Relaxed structures: Co3AsO8

Hydrostatic pressure was applied to Co3AsO8. The atoms and the lattice relaxed at each pressure.

Co3AsO8 (R-3m), spin-polarized, relaxed in PBEsol (Quantum ESPRESSO):
{"group": "R-3m", "cell": {"a": 5.574, "c": 13.836}, "sites": [["As", "3a", 0, 0, 0], ["Co", "9d", 0, 0.5, 0.5], ["O", "6c", 0, 0, 0.2307], ["O", "18h", 0.0326, 0.5163, 0.7538]]}

Co3AsO8 (R-3m), at 5 GPa, spin-polarized, relaxed in r2SCAN (VASP):
{"group": "R-3m", "cell": {"a": 5.521, "c": 13.566}, "sites": [["As", "3a", 0, 0, 0], ["Co", "9d", 0, 0.5, 0.5], ["O", "6c", 0, 0, 0.233], ["O", "18h", 0.0314, 0.5157, 0.7515]]}

Co3AsO8 (R-3m), at 5 GPa, spin-polarized, relaxed in PBEsol (Quantum ESPRESSO):
{"group": "R-3m", "cell": {"a": 5.49, "c": 13.697}, "sites": [["As", "3a", 0, 0, 0], ["Co", "9d", 0, 0.5, 0.5], ["O", "6c", 0, 0, 0.2331], ["O", "18h", 0.0278, 0.5139, 0.7533]]}

Co3AsO8 (R-3m), at 10 GPa, spin-polarized, relaxed in r2SCAN (VASP):
{"group": "R-3m", "cell": {"a": 5.454, "c": 13.452}, "sites": [["As", "3a", 0, 0, 0], ["Co", "9d", 0, 0.5, 0.5], ["O", "6c", 0, 0, 0.2347], ["O", "18h", 0.0273, 0.5137, 0.7511]]}

Co3AsO8 (R-3m), at 10 GPa, spin-polarized, relaxed in PBEsol (Quantum ESPRESSO):
{"group": "R-3m", "cell": {"a": 5.412, "c": 13.585}, "sites": [["As", "3a", 0, 0, 0], ["Co", "9d", 0, 0.5, 0.5], ["O", "6c", 0, 0, 0.2355], ["O", "18h", 0.0231, 0.5115, 0.7527]]}

Co3AsO8 (R-3m), at 20 GPa, spin-polarized, relaxed in r2SCAN (VASP):
{"group": "R-3m", "cell": {"a": 5.29, "c": 13.37}, "sites": [["As", "3a", 0, 0, 0], ["Co", "9d", 0, 0.5, 0.5], ["O", "6c", 0, 0, 0.2406], ["O", "18h", 0.0186, 0.5093, 0.7502]]}

Co3AsO8 (R-3m), at 20 GPa, spin-polarized, relaxed in PBEsol (Quantum ESPRESSO):
{"group": "R-3m", "cell": {"a": 5.277, "c": 13.412}, "sites": [["As", "3a", 0, 0, 0], ["Co", "9d", 0, 0.5, 0.5], ["O", "6c", 0, 0, 0.2398], ["O", "18h", 0.0147, 0.5074, 0.7517]]}
